Relaxed surfaces of Cs14Te3P4O16 (P1)

Miller indices refer to the conventional cell with roughly a = 8.0 Å, b = 11.5 Å, c = 11.7 Å, alpha = 84.0°, beta = 71.0°, gamma = 68.5°. A slab's termination, or an adsorbate's site, needn't be the most stable one. Unless it was free, the lattice is the bulk crystal's, which may come from another functional.

A (011) slab (28 Cs, 32 O, 8 P and 6 Te atoms), relaxed in r2SCAN with the first 34 atoms held:
74
Lattice="8.0529 0 0 0.4069 15.4898 0 0 0 32.2421" pbc="T T F"
O 7.901 12.442 12.497
Te 3.36 6.61 12.685
O 4.181 1.807 13.52
Cs 1.722 3.594 13.634
Cs 5.02 12.21 13.619
O 2.004 12.268 13.823
P 0.471 12.525 13.918
Cs 6.195 4.391 14.268
O 8.279 13.952 14.491
O 7.875 11.488 14.879
P 3.989 1.259 14.966
Cs 2.195 9.577 15.091
O 5.003 15.322 15.059
O 2.468 1.21 15.287
Cs 7.442 0.944 15.698
Cs 6.517 8.763 15.806
O 4.71 2.227 15.953
O 0.635 4.847 16.14
Cs 2.596 13.882 16.437
Cs 3.504 6.238 16.534
O 6.512 5.877 16.953
Cs 6.209 13.04 16.965
O 0.628 7.211 17.126
P 8.047 5.795 17.192
O 3.706 11.206 17.255
O 4.018 8.729 17.615
Cs 2.379 3.004 17.701
P 4.3 10.138 18.213
O 5.837 10.343 18.34
Cs 0.796 10.477 18.521
Cs 5.966 3.258 18.622
O 0.253 5.203 18.613
O 3.64 10.216 19.618
Te 1.044 0.491 19.733
Cs 6.263 0.516 8.099
Cs 1.995 0.884 8.284
O 5.339 13.553 8.6
O 2.862 13.745 9.247
O 7.228 3.118 9.544
Cs 0.801 5.499 9.551
P 4.32 13.992 9.67
O 4.117 0.033 9.939
Cs 6.722 11.537 9.983
O 8.052 0.864 10.301
P 8.064 2.381 10.628
O 1.483 2.894 10.576
Cs 4.523 2.974 10.923
Cs 2.24 11.403 10.985
O 4.594 13.211 10.996
Te 5.052 8.603 11.802
O 7.473 2.624 12.038
Te 7.707 7.895 12.156
Cs 6.547 15.269 12.294
Cs 2.414 15.228 12.362
Cs 6.313 7.368 19.754
Cs 2.37 7.388 19.87
Te 4.046 15.01 19.924
O 3.724 4.517 20.109
Te 7.628 14.127 20.575
O 0.319 9.378 21.096
Cs 0.815 4.219 21.272
Cs 5.892 10.944 21.359
P 4.349 4.753 21.508
O 5.788 4.15 21.551
O 4.429 6.275 21.798
Cs 2.206 11.538 21.927
O 0.525 7.123 22.256
P 0.263 8.655 22.48
O 3.491 4.09 22.62
Cs 4.972 1.601 22.683
O 6.91 8.825 23.08
O 1.376 9.219 23.382
Cs 6.453 6.144 23.835
Cs 2.755 6.861 24.038

A (11-1) slab (28 Cs, 32 O, 8 P and 6 Te atoms), relaxed in r2SCAN with the first 28 atoms held:
74
Lattice="11.37 0 0 -4.1787 15.6406 0 0 0 27.555" pbc="T T F"
O 4.734 15.311 11.917
O 4.375 2.062 11.964
O 2.67 9.573 11.994
O 3.005 13.477 12.083
O 2.213 3.365 12.231
Cs -0.302 8.866 12.216
O -1.175 11.707 12.175
Te 8.813 5.695 12.417
Cs 0.199 14.589 12.439
Cs -0.413 1.942 12.566
Cs 4.83 4.963 12.849
Cs 6.969 1.752 12.95
Te 7.46 7.882 13.532
Cs -3.188 13.556 13.622
Cs 1.861 11.66 14.023
Cs 1.018 5.262 14.259
Cs 3.406 8.007 14.506
Cs 4.534 14.459 14.911
Cs 3.009 1.587 15.02
Te 5.898 10.774 15.042
O 0.015 0.323 15.237
O 5.829 3.445 15.306
O 0.419 8.247 15.254
O -0.992 13.789 15.283
O 0.075 2.85 15.429
O 1.462 14.375 15.373
Cs -1.505 10.609 15.473
Cs 8.662 4.395 15.66
Cs -0.293 8.634 8.257
Te 9.814 3.401 8.739
Cs -0.741 15.522 8.969
Cs 6.088 2.479 9.434
Te 8.53 5.632 9.557
Cs 7.151 9.113 9.846
O 3.101 2.691 9.91
Cs 1.74 5.267 9.892
O 1.815 8.42 9.92
O -1.456 10.531 9.94
Cs 1.653 11.728 9.944
O 4.255 13.778 9.929
Cs 6.982 14.535 9.917
O -1.312 13.07 10.05
O 4.313 8.854 10.221
O 2.522 15.518 10.659
P -1.841 11.796 10.769
P 3.006 8.475 10.937
O 7.984 11.883 10.908
P 3.634 14.535 11.118
P 2.941 2.271 11.395
O 2.156 0.928 11.476
Cs 5.063 11.392 11.598
O 3.095 7.112 11.673
O 3.929 5.097 15.78
P -0.346 1.53 16.154
P 0.251 13.898 16.217
O 9.497 1.53 16.399
P 5.066 4.238 16.411
O -0.611 6.371 16.632
P 0.185 7.707 16.69
O 0.536 12.494 16.795
Cs 6.612 1.127 17.172
O 6.073 5.148 17.161
O -0.072 14.93 17.336
O 4.404 3.227 17.404
O 1.57 7.458 17.359
Cs -3.156 14.086 17.372
O 0.487 1.416 17.465
Cs 8.102 7.604 17.484
O -0.617 8.748 17.51
Cs 1.242 4.42 17.758
Te 5.722 10.812 17.81
Cs 4.198 7.031 18.181
Cs 1.581 10.455 18.354
Cs 3.058 1.292 18.92
